Relaxed structures: Fd-3m Si(100) on Pnma CsPbBr3(010)

9 cells of Si(100) on 2 of CsPbBr3(010), with [01-1] along [101]; the film is strained by +3.5% and −2.5% in the plane and −0.2% along its normal. The learned potential PET-MAD placed the film on the substrate, for up to three pairs of terminations. DFT then relaxed up to 6 Å on each side of the interface, with the rest of the substrate held and the rest of the film rigid, and the same atoms of each slab alone.

The interface (Br48Cs16H18Pb16Si153), relaxed in r2SCAN+rVV10:
251
Lattice="7.9385 8.429 0 -7.9385 8.429 0 0 0 60.48" pbc="T T F"
Br 3.622 4.257 7.337
Br -7.605 8.458 7.332
Br 0.334 8.458 7.332
Br 3.622 12.686 7.337
Cs -0.029 3.66 7.619
Cs -3.928 7.874 7.619
Cs 4.011 7.874 7.619
Cs -0.029 12.089 7.619
Br -1.514 5.88 9.941
Br -2.453 10.093 9.938
Br 5.485 10.093 9.938
Br -1.514 14.309 9.941
Pb 3.96 4.213 10.26
Pb -7.927 8.424 10.256
Pb 0.011 8.424 10.256
Pb 3.96 12.642 10.26
Br 1.503 2.573 10.729
Br -5.47 6.785 10.728
Br 2.468 6.785 10.728
Br 1.503 11.002 10.729
Br -3.457 4.184 13.291
Cs 0.179 4.796 13.291
Br -0.513 8.398 13.291
Br 7.426 8.398 13.291
Cs -4.148 9.011 13.291
Cs 3.791 9.011 13.291
Br -3.457 12.613 13.291
Cs 0.179 13.225 13.291
Br 1.507 2.561 15.822
Br -5.476 6.776 15.822
Br 2.463 6.776 15.822
Br 1.507 10.99 15.822
Pb 0 0 16.23
Pb -3.969 4.215 16.23
Pb 3.969 4.215 16.23
Pb 0 8.429 16.23
Br -1.507 5.868 16.638
Br -2.463 10.082 16.638
Br 5.476 10.082 16.638
Br -1.507 14.297 16.638
Cs -0.179 3.633 19.169
Br 3.457 4.245 19.169
Cs -3.791 7.847 19.169
Cs 4.148 7.847 19.169
Br -7.426 8.46 19.169
Br 0.513 8.46 19.169
Cs -0.179 12.062 19.169
Br 3.457 12.674 19.169
Br -1.507 5.868 21.7
Br -2.463 10.082 21.7
Br 5.476 10.082 21.7
Br -1.507 14.297 21.7
Pb 0 0 22.109
Pb -3.969 4.215 22.109
Pb 3.969 4.215 22.109
Pb 0 8.429 22.109
Br 1.507 2.561 22.517
Br -5.476 6.776 22.517
Br 2.463 6.776 22.517
Br 1.507 10.99 22.517
Cs -0.246 13.038 24.818
Cs 3.781 9.03 24.886
Cs -3.978 9.142 24.928
Cs 0.424 4.901 24.954
Br 7.147 8.189 24.961
Br -3.072 4.259 25.144
Br -0.295 8.487 25.09
Br -3.821 12.728 25.126
Br -5.912 6.728 26.665
Br 2.021 11.279 27.125
Br 0.955 1.969 27.348
Pb -4.136 4.976 27.799
Br -1.323 6.646 28.296
Br -1.468 12.543 28.397
Pb 1.284 8.882 28.61
Pb -0.222 16.407 28.555
Pb 2.456 3.938 28.695
Br 4.49 6.847 28.729
Br 5.196 10.756 28.821
Br -3.331 9.166 28.965
Si 3.222 7.737 30.49
Si 6.539 9.835 30.483
Si -4.585 10.372 30.455
Si 0.639 4.873 30.637
Si -1.037 6.619 30.628
Si -1.129 12.252 30.633
Si 1.402 15.264 30.601
Si 0.534 10.51 30.66
Si 3.021 13.534 30.731
Si -0.381 3.095 31.819
Si -2.985 5.898 31.811
Si -0.345 8.643 31.831
Si -5.635 8.713 31.79
Si 4.923 8.726 31.81
Si -3.004 11.439 31.834
Si 2.238 11.575 31.839
Si -0.322 14.19 31.805
Si 2.321 5.98 31.85
Si 3.65 4.505 33.149
Si 6.238 7.242 33.109
Si 0.951 1.666 33.167
Si -1.745 4.436 33.203
Si -4.262 7.373 33.177
Si -1.73 10.007 33.204
Si 3.625 10.16 33.16
Si 1.007 7.332 33.253
Si 0.958 12.915 33.306
Si 2.3 3.087 34.516
Si -0.371 5.881 34.53
Si 4.942 5.888 34.544
Si 7.559 8.673 34.511
Si 2.327 14.362 34.544
Si -3.012 8.697 34.618
Si 2.314 8.752 34.564
Si -0.384 11.453 34.559
Si 4.911 11.502 34.586
Si 0.965 4.487 35.912
Si -1.681 7.296 35.912
Si 3.611 7.296 35.912
Si -4.327 10.106 35.912
Si 0.965 10.106 35.912
Si 6.257 10.106 35.912
Si -1.681 12.916 35.912
Si 3.611 12.916 35.912
Si 0.965 15.725 35.912
Si -0.358 3.082 37.266
Si -3.004 5.891 37.266
Si 2.288 5.891 37.266
Si -5.65 8.701 37.266
Si -0.358 8.701 37.266
Si 4.934 8.701 37.266
Si -3.004 11.511 37.266
Si 2.288 11.511 37.266
Si -0.358 14.32 37.266
Si 0.965 1.677 38.621
Si -1.681 4.487 38.621
Si 3.611 4.487 38.621
Si -4.327 7.296 38.621
Si 0.965 7.296 38.621
Si 6.257 7.296 38.621
Si -1.681 10.106 38.621
Si 3.611 10.106 38.621
Si 0.965 12.916 38.621
Si 2.288 3.082 39.976
Si -0.358 5.891 39.976
Si 4.934 5.891 39.976
Si -3.004 8.701 39.976
Si 2.288 8.701 39.976
Si 7.58 8.701 39.976
Si -0.358 11.511 39.976
Si 4.934 11.511 39.976
Si 2.288 14.32 39.976
Si 0.965 4.487 41.331
Si -1.681 7.296 41.331
Si 3.611 7.296 41.331
Si -4.327 10.106 41.331
Si 0.965 10.106 41.331
Si 6.257 10.106 41.331
Si -1.681 12.916 41.331
Si 3.611 12.916 41.331
Si 0.965 15.725 41.331
Si -0.358 3.082 42.685
Si -3.004 5.891 42.685
Si 2.288 5.891 42.685
Si -5.65 8.701 42.685
Si -0.358 8.701 42.685
Si 4.934 8.701 42.685
Si -3.004 11.511 42.685
Si 2.288 11.511 42.685
Si -0.358 14.32 42.685
Si 0.965 1.677 44.04
Si -1.681 4.487 44.04
Si 3.611 4.487 44.04
Si -4.327 7.296 44.04
Si 0.965 7.296 44.04
Si 6.257 7.296 44.04
Si -1.681 10.106 44.04
Si 3.611 10.106 44.04
Si 0.965 12.916 44.04
Si 2.288 3.082 45.395
Si -0.358 5.891 45.395
Si 4.934 5.891 45.395
Si -3.004 8.701 45.395
Si 2.288 8.701 45.395
Si 7.58 8.701 45.395
Si -0.358 11.511 45.395
Si 4.934 11.511 45.395
Si 2.288 14.32 45.395
Si 0.965 4.487 46.75
Si -1.681 7.296 46.75
Si 3.611 7.296 46.75
Si -4.327 10.106 46.75
Si 0.965 10.106 46.75
Si 6.257 10.106 46.75
Si -1.681 12.916 46.75
Si 3.611 12.916 46.75
Si 0.965 15.725 46.75
Si -0.36 3.085 48.102
Si -3.006 5.895 48.102
Si 2.286 5.895 48.102
Si -5.652 8.705 48.102
Si -0.36 8.705 48.102
Si 4.933 8.705 48.102
Si -3.006 11.514 48.102
Si 2.286 11.514 48.102
Si -0.36 14.324 48.102
Si 0.966 1.683 49.456
Si -1.681 4.492 49.456
Si 3.612 4.492 49.456
Si -4.327 7.302 49.456
Si 0.966 7.302 49.456
Si 6.258 7.302 49.456
Si -1.681 10.112 49.456
Si 3.612 10.112 49.456
Si 0.966 12.921 49.456
Si 2.288 3.088 50.806
Si -0.359 5.897 50.806
Si 4.934 5.897 50.806
Si -3.005 8.707 50.806
Si 2.288 8.707 50.806
Si 7.58 8.707 50.806
Si -0.359 11.517 50.806
Si 4.934 11.517 50.806
Si 2.288 14.326 50.806
Si 0.965 4.492 52.13
Si -1.681 7.302 52.13
Si 3.611 7.302 52.13
Si -4.327 10.111 52.13
Si 0.965 10.111 52.13
Si 6.257 10.111 52.13
Si -1.681 12.921 52.13
Si 3.611 12.921 52.13
Si 0.965 15.731 52.13
H -0.78 2.378 53.057
H 0.066 3.798 53.061
H -3.426 5.188 53.057
H 1.866 5.188 53.057
H -2.581 6.608 53.061
H 2.712 6.608 53.061
H -6.072 7.998 53.057
H -0.78 7.998 53.057
H 4.513 7.998 53.057
H -5.227 9.418 53.061
H 0.066 9.418 53.061
H 5.358 9.418 53.061
H -3.426 10.807 53.057
H 1.866 10.807 53.057
H -2.581 12.227 53.061
H 2.712 12.227 53.061
H -0.78 13.617 53.057
H 0.066 15.037 53.061

The strained slab of Fd-3m Si(100) alone (H18Si153), relaxed in r2SCAN+rVV10:
171
Lattice="7.9385 8.429 0 -7.9385 8.429 0 0 0 35.84" pbc="T T F"
Si 6.604 9.7 6.542
Si 1.321 4.04 6.602
Si 3.078 7.835 6.925
Si -2.496 13.58 6.862
Si -3.385 3.995 6.958
Si -0.807 6.749 6.976
Si 1.657 9.601 7.224
Si -5.078 10.866 7.258
Si 0.122 16.447 7.268
Si -0.317 2.942 7.927
Si 2.176 5.87 7.867
Si -0.414 8.826 7.933
Si -2.968 11.57 7.947
Si 2.503 11.681 7.943
Si -0.502 14.277 7.933
Si -2.874 6.051 7.952
Si -5.722 8.745 8.023
Si 4.961 8.752 7.963
Si -1.687 4.378 9.26
Si 3.626 4.644 9.315
Si 0.854 7.226 9.314
Si -4.302 7.35 9.314
Si 0.978 12.963 9.262
Si 6.195 7.332 9.38
Si 3.627 10.11 9.378
Si -1.699 10.176 9.357
Si 0.952 1.741 9.478
Si 2.328 3.174 10.72
Si -0.442 5.846 10.708
Si -3.013 8.747 10.706
Si 2.232 8.682 10.678
Si 7.558 8.723 10.749
Si 4.915 11.529 10.74
Si -0.342 11.574 10.686
Si 2.285 14.365 10.669
Si 4.937 5.928 10.764
Si 0.95 4.516 12.072
Si -1.696 7.325 12.072
Si 3.596 7.325 12.072
Si -4.342 10.135 12.072
Si 0.95 10.135 12.072
Si 6.242 10.135 12.072
Si -1.696 12.945 12.072
Si 3.596 12.945 12.072
Si 0.95 15.754 12.072
Si -0.373 3.111 13.426
Si -3.019 5.92 13.426
Si 2.273 5.92 13.426
Si -5.665 8.73 13.426
Si -0.373 8.73 13.426
Si 4.919 8.73 13.426
Si -3.019 11.54 13.426
Si 2.273 11.54 13.426
Si -0.373 14.35 13.426
Si 0.95 1.706 14.781
Si -1.696 4.516 14.781
Si 3.596 4.516 14.781
Si -4.342 7.325 14.781
Si 0.95 7.325 14.781
Si 6.242 7.325 14.781
Si -1.696 10.135 14.781
Si 3.596 10.135 14.781
Si 0.95 12.945 14.781
Si 2.273 3.111 16.136
Si -0.373 5.92 16.136
Si 4.919 5.921 16.136
Si -3.019 8.73 16.136
Si 2.273 8.73 16.136
Si 7.565 8.73 16.136
Si -0.373 11.54 16.136
Si 4.919 11.54 16.136
Si 2.273 14.35 16.136
Si 0.95 4.516 17.491
Si -1.696 7.325 17.491
Si 3.596 7.325 17.491
Si -4.342 10.135 17.491
Si 0.95 10.135 17.491
Si 6.242 10.135 17.491
Si -1.696 12.945 17.491
Si 3.596 12.945 17.491
Si 0.95 15.754 17.491
Si -0.373 3.111 18.845
Si -3.019 5.92 18.845
Si 2.273 5.92 18.845
Si -5.665 8.73 18.845
Si -0.373 8.73 18.845
Si 4.919 8.73 18.845
Si -3.019 11.54 18.845
Si 2.273 11.54 18.845
Si -0.373 14.35 18.845
Si 0.95 1.706 20.2
Si -1.696 4.516 20.2
Si 3.596 4.516 20.2
Si -4.342 7.325 20.2
Si 0.95 7.325 20.2
Si 6.242 7.325 20.2
Si -1.696 10.135 20.2
Si 3.596 10.135 20.2
Si 0.95 12.945 20.2
Si 2.273 3.111 21.555
Si -0.373 5.92 21.555
Si 4.919 5.921 21.555
Si -3.019 8.73 21.555
Si 2.273 8.73 21.555
Si 7.565 8.73 21.555
Si -0.373 11.54 21.555
Si 4.919 11.54 21.555
Si 2.273 14.35 21.555
Si 0.95 4.516 22.91
Si -1.696 7.325 22.91
Si 3.596 7.325 22.91
Si -4.342 10.135 22.91
Si 0.95 10.135 22.91
Si 6.242 10.135 22.91
Si -1.696 12.945 22.91
Si 3.596 12.945 22.91
Si 0.95 15.754 22.91
Si -0.375 3.114 24.262
Si -3.021 5.924 24.262
Si 2.271 5.924 24.262
Si -5.667 8.734 24.262
Si -0.375 8.734 24.262
Si 4.917 8.734 24.262
Si -3.021 11.543 24.262
Si 2.271 11.543 24.262
Si -0.375 14.353 24.262
Si 0.95 1.712 25.616
Si -1.696 4.521 25.616
Si 3.597 4.521 25.616
Si -4.342 7.331 25.616
Si 0.95 7.331 25.616
Si 6.243 7.331 25.616
Si -1.696 10.141 25.616
Si 3.597 10.141 25.616
Si 0.95 12.95 25.616
Si 2.272 3.117 26.966
Si -0.374 5.926 26.966
Si 4.919 5.926 26.966
Si -3.02 8.736 26.966
Si 2.272 8.736 26.966
Si 7.565 8.736 26.966
Si -0.374 11.546 26.966
Si 4.919 11.546 26.966
Si 2.272 14.355 26.966
Si 0.95 4.521 28.29
Si -1.696 7.331 28.29
Si 3.596 7.331 28.29
Si -4.342 10.141 28.29
Si 0.95 10.141 28.29
Si 6.242 10.141 28.29
Si -1.696 12.95 28.29
Si 3.596 12.95 28.29
Si 0.95 15.76 28.29
H -0.795 2.408 29.217
H 0.05 3.828 29.221
H -3.441 5.217 29.217
H 1.851 5.217 29.217
H -2.596 6.637 29.221
H 2.697 6.637 29.221
H -6.087 8.027 29.217
H -0.795 8.027 29.217
H 4.497 8.027 29.217
H -5.242 9.447 29.221
H 0.05 9.447 29.221
H 5.343 9.447 29.221
H -3.441 10.837 29.217
H 1.851 10.837 29.217
H -2.596 12.257 29.221
H 2.697 12.257 29.221
H -0.795 13.646 29.217
H 0.05 15.066 29.221

The interface (Br48Cs16H18Pb16Si153), relaxed in r2SCAN+rVV10:
251
Lattice="7.9385 8.429 0 -7.9385 8.429 0 0 0 60.48" pbc="T T F"
Br 1.505 2.503 7.5
Br -5.462 6.724 7.5
Br 2.477 6.724 7.5
Br 1.505 10.932 7.5
Pb 0.044 8.354 7.722
Pb -4.011 12.571 7.722
Pb 3.928 12.571 7.722
Pb 0.044 16.783 7.722
Br -1.63 5.936 8.287
Br -2.333 10.151 8.281
Br 5.606 10.151 8.281
Br -1.63 14.365 8.287
Br -7.423 8.433 10.548
Br 0.515 8.433 10.548
Cs -0.17 3.653 10.599
Br 3.457 4.221 10.552
Cs -3.786 7.87 10.598
Cs 4.153 7.87 10.598
Cs -0.171 12.082 10.599
Br 3.457 12.65 10.552
Br -1.507 5.868 13.145
Br -2.463 10.082 13.145
Br 5.476 10.082 13.145
Br -1.507 14.297 13.145
Pb 0 0 13.553
Pb -3.969 4.215 13.553
Pb 3.969 4.215 13.553
Pb 0 8.429 13.553
Br 1.507 2.561 13.961
Br -5.476 6.776 13.961
Br 2.463 6.776 13.961
Br 1.507 10.99 13.961
Br -3.457 4.184 16.492
Cs 0.179 4.796 16.492
Br -0.513 8.398 16.492
Br 7.426 8.398 16.492
Cs -4.148 9.011 16.492
Cs 3.791 9.011 16.492
Br -3.457 12.613 16.492
Cs 0.179 13.225 16.492
Br 1.507 2.561 19.023
Br -5.476 6.776 19.023
Br 2.463 6.776 19.023
Br 1.507 10.99 19.023
Pb 0 0 19.431
Pb -3.969 4.215 19.431
Pb 3.969 4.215 19.431
Pb 0 8.429 19.431
Br -1.507 5.868 19.84
Br -2.463 10.082 19.84
Br 5.476 10.082 19.84
Br -1.507 14.297 19.84
Cs -0.179 3.633 22.371
Br 3.457 4.245 22.371
Cs -3.791 7.847 22.371
Cs 4.148 7.847 22.371
Br -7.426 8.46 22.371
Br 0.513 8.46 22.371
Cs -0.179 12.062 22.371
Br 3.457 12.674 22.371
Br -1.675 5.955 24.765
Br -2.24 10.188 24.788
Br 5.604 10.135 24.876
Br -1.668 14.354 24.912
Br 1.803 2.2 25.086
Br -5.775 6.418 25.272
Pb 0.043 8.352 25.333
Pb 3.928 12.553 25.284
Pb -0.022 16.817 25.29
Pb -3.984 12.584 25.407
Br 2.462 6.685 25.572
Br 1.602 10.823 25.782
Cs 0.029 4.067 27.512
Cs -4.053 8.526 27.465
Cs 0.11 13.416 28.015
Cs 4.207 8.803 28.158
Br 0.164 0.456 28.34
Br -3.393 4.179 28.286
Br -0.331 7.462 28.314
Br -4.336 12.186 28.438
Si -5.286 6.611 30.332
Si -0.749 1.88 30.38
Si 2.028 4.692 30.353
Si -2.638 9.417 30.434
Si 1.829 10.347 30.374
Si -3.675 4.874 30.684
Si 5.697 6.52 30.722
Si -0.954 7.759 30.684
Si 0.302 11.923 31.147
Si 1.107 2.813 31.573
Si 6.24 8.573 31.636
Si -1.698 5.716 31.668
Si 3.717 5.664 31.732
Si -4.279 8.299 31.74
Si 3.506 11.316 31.738
Si 0.976 8.586 31.75
Si -1.733 11.083 31.843
Si 1.074 14.037 31.754
Si -0.313 4.227 32.954
Si 2.307 7.065 33.028
Si -5.655 9.762 33.006
Si -0.431 15.374 32.991
Si 4.908 9.901 33.053
Si -3.038 12.584 33.117
Si -3.016 7.003 33.188
Si 2.283 12.628 33.245
Si -0.354 9.792 33.258
Si -1.657 2.845 34.403
Si 0.973 5.633 34.399
Si -7.011 8.404 34.396
Si 3.616 8.447 34.43
Si -4.377 11.17 34.444
Si -1.703 14.003 34.444
Si -4.321 5.613 34.534
Si -1.701 8.391 34.532
Si 0.962 11.213 34.542
Si -0.365 1.389 35.817
Si -3.011 4.199 35.817
Si 2.281 4.199 35.817
Si -5.658 7.008 35.817
Si -0.365 7.008 35.817
Si 4.927 7.008 35.817
Si -3.011 9.818 35.817
Si 2.281 9.818 35.817
Si -0.365 12.628 35.817
Si 0.958 2.794 37.172
Si -1.688 5.604 37.172
Si 3.604 5.604 37.172
Si -4.335 8.413 37.172
Si 0.958 8.413 37.172
Si 6.25 8.413 37.172
Si -1.688 11.223 37.172
Si 3.604 11.223 37.172
Si 0.958 14.033 37.172
Si -0.365 4.199 38.527
Si -3.011 7.008 38.527
Si 2.281 7.008 38.527
Si -5.658 9.818 38.527
Si -0.365 9.818 38.527
Si 4.927 9.818 38.527
Si -3.011 12.628 38.527
Si 2.281 12.628 38.527
Si -0.365 15.437 38.527
Si -1.688 2.794 39.882
Si -4.335 5.604 39.882
Si 0.958 5.604 39.882
Si -6.981 8.413 39.882
Si -1.688 8.413 39.882
Si 3.604 8.413 39.882
Si -4.335 11.223 39.882
Si 0.958 11.223 39.882
Si -1.688 14.033 39.882
Si -0.365 1.389 41.236
Si -3.011 4.199 41.236
Si 2.281 4.199 41.236
Si -5.658 7.008 41.236
Si -0.365 7.008 41.236
Si 4.927 7.008 41.236
Si -3.011 9.818 41.236
Si 2.281 9.818 41.236
Si -0.365 12.628 41.236
Si 0.958 2.794 42.591
Si -1.688 5.604 42.591
Si 3.604 5.604 42.591
Si -4.335 8.413 42.591
Si 0.958 8.413 42.591
Si 6.25 8.413 42.591
Si -1.688 11.223 42.591
Si 3.604 11.223 42.591
Si 0.958 14.033 42.591
Si -0.365 4.199 43.946
Si -3.011 7.008 43.946
Si 2.281 7.008 43.946
Si -5.658 9.818 43.946
Si -0.365 9.818 43.946
Si 4.927 9.818 43.946
Si -3.011 12.628 43.946
Si 2.281 12.628 43.946
Si -0.365 15.437 43.946
Si -1.688 2.794 45.301
Si -4.335 5.604 45.301
Si 0.958 5.604 45.301
Si -6.981 8.413 45.301
Si -1.688 8.413 45.301
Si 3.604 8.413 45.301
Si -4.335 11.223 45.301
Si 0.958 11.223 45.301
Si -1.688 14.033 45.301
Si -0.365 1.389 46.656
Si -3.011 4.199 46.656
Si 2.281 4.199 46.656
Si -5.658 7.008 46.656
Si -0.365 7.008 46.656
Si 4.927 7.008 46.656
Si -3.011 9.818 46.656
Si 2.281 9.818 46.656
Si -0.365 12.628 46.656
Si 0.956 2.797 48.008
Si -1.69 5.607 48.008
Si 3.602 5.607 48.008
Si -4.336 8.417 48.008
Si 0.956 8.417 48.008
Si 6.248 8.417 48.008
Si -1.69 11.226 48.008
Si 3.602 11.226 48.008
Si 0.956 14.036 48.008
Si -0.365 4.204 49.361
Si -3.011 7.014 49.361
Si 2.281 7.014 49.361
Si -5.657 9.824 49.361
Si -0.365 9.824 49.361
Si 4.927 9.824 49.361
Si -3.011 12.633 49.361
Si 2.281 12.633 49.361
Si -0.365 15.443 49.361
Si -1.689 2.8 50.711
Si -4.335 5.609 50.711
Si 0.957 5.609 50.711
Si -6.981 8.419 50.711
Si -1.689 8.419 50.711
Si 3.603 8.419 50.711
Si -4.335 11.229 50.711
Si 0.957 11.229 50.711
Si -1.689 14.039 50.711
Si -0.365 1.395 52.036
Si -3.012 4.204 52.036
Si 2.281 4.204 52.036
Si -5.658 7.014 52.036
Si -0.365 7.014 52.036
Si 4.927 7.014 52.036
Si -3.012 9.823 52.036
Si 2.281 9.823 52.036
Si -0.365 12.633 52.036
H 0.536 2.091 52.963
H 1.381 3.51 52.967
H -2.11 4.9 52.963
H 3.182 4.9 52.963
H -1.265 6.32 52.967
H 4.027 6.32 52.967
H -4.756 7.71 52.963
H 0.536 7.71 52.963
H 5.828 7.71 52.963
H -3.911 9.13 52.967
H 1.381 9.13 52.967
H 6.674 9.13 52.967
H -2.11 10.52 52.963
H 3.182 10.52 52.963
H -1.265 11.94 52.967
H 4.027 11.94 52.967
H 0.536 13.329 52.963
H 1.381 14.749 52.967
